Relaxed surfaces of SrMg6In4 (P-6m2)

Miller indices refer to the conventional cell with roughly a = 8.3 Å, c = 4.6 Å. A slab's termination, or an adsorbate's site, needn't be the most stable one. Unless it was free, the lattice is the bulk crystal's, which may come from another functional.

A (10-11) slab (12 In, 18 Mg and 3 Sr atoms), relaxed in PBEsol with the first 14 atoms held:
33
Lattice="8.3074 0 0 4.1537 8.5341 0 0 0 26.8804" pbc="T T F"
In 2.492 4.916 11.441
In 5.816 4.916 11.441
In 4.154 0.447 11.57
Mg 5.821 7.771 12.342
Mg 10.794 7.771 12.342
Mg 2.566 2.455 13.011
Mg 5.742 2.455 13.011
In 8.307 1.278 13.762
Mg 4.154 5.337 13.895
Sr 8.307 4.938 14.15
Mg 4.154 0.136 14.491
In 5.816 7.385 15.311
In 10.799 7.385 15.311
In 4.154 2.916 15.439
In 8.307 6.082 7.79
Mg 2.581 5.132 8.454
Mg 5.726 5.132 8.454
Mg 6.764 8.309 9.087
Mg 9.851 8.309 9.087
In 4.154 7.26 9.828
Mg 4.154 2.814 9.889
Sr 8.307 2.461 10.407
Mg 8.307 6.182 10.77
Mg 1.618 1.757 16.131
Mg 6.689 1.757 16.131
Mg 2.602 4.928 17.015
Mg 5.705 4.928 17.015
In 8.307 3.807 17.716
Sr 8.307 7.612 17.783
Mg 4.154 7.668 17.804
Mg 4.154 2.588 18.444
In 1.464 1.483 19.095
In 6.844 1.483 19.095
